Relaxed surfaces of Zr2ZnN (P63/mmc)

Miller indices refer to the conventional cell with roughly a = 3.3 Å, c = 14.3 Å. A slab's termination, or an adsorbate's site, needn't be the most stable one. Unless it was free, the lattice is the bulk crystal's, which may come from another functional.

A (0001) slab with H added as an adsorbate (HN8Zn8Zr16), relaxed in RPBE with the first 16 atoms held:
33
Lattice="6.6182 0 0 -3.3091 5.7315 0 0 0 26.8842" pbc="T T F"
Zn 0 1.91 6.332
Zn 3.309 1.91 6.332
Zn -1.655 4.776 6.332
Zn 1.655 4.776 6.332
Zr 1.655 0.955 8.531
Zr 4.964 0.955 8.531
Zr 0 3.821 8.531
Zr 3.309 3.821 8.531
N 0 0 9.799
N 3.309 0 9.799
N -1.655 2.866 9.799
N 1.655 2.866 9.799
Zr 0 1.91 11.037
Zr 3.309 1.91 11.037
Zr -1.655 4.776 11.037
Zr 1.655 4.776 11.037
Zn 1.671 0.946 13.35
Zn 4.947 0.946 13.35
Zn 0 3.84 13.35
Zn 3.309 3.821 13.347
Zr 0 1.91 15.642
Zr 3.309 1.907 15.667
Zr -1.652 4.778 15.667
Zr 1.652 4.778 15.667
N 0 0.007 16.879
N 3.309 0 16.87
N -1.648 2.862 16.879
N 1.648 2.862 16.879
Zr 1.648 0.959 18.129
Zr 4.97 0.959 18.129
Zr 0 3.814 18.129
Zr 3.309 3.821 18.128
H 0 1.91 19.116

A (0001) slab with H added as an adsorbate (HN8Zn8Zr16), relaxed in RPBE with the first 16 atoms held:
33
Lattice="6.6182 0 0 -3.3091 5.7315 0 0 0 26.8842" pbc="T T F"
Zn 0 1.91 6.332
Zn 3.309 1.91 6.332
Zn -1.655 4.776 6.332
Zn 1.655 4.776 6.332
Zr 1.655 0.955 8.531
Zr 4.964 0.955 8.531
Zr 0 3.821 8.531
Zr 3.309 3.821 8.531
N 0 0 9.799
N 3.309 0 9.799
N -1.655 2.866 9.799
N 1.655 2.866 9.799
Zr 0 1.91 11.037
Zr 3.309 1.91 11.037
Zr -1.655 4.776 11.037
Zr 1.655 4.776 11.037
Zn 0 3.821 13.341
Zn 1.661 0.959 13.352
Zn 4.957 0.959 13.352
Zn 3.309 3.813 13.352
Zr 0 1.92 15.66
Zr 3.309 1.91 15.668
Zr -1.647 4.772 15.66
Zr 1.647 4.772 15.66
N 0 0 16.823
N 3.309 0.014 16.889
N 1.666 2.859 16.889
N 4.952 2.859 16.889
Zr 0 3.821 18.118
Zr 1.626 0.939 18.15
Zr 4.992 0.939 18.15
Zr 3.309 3.854 18.15
H 0 0 19.311
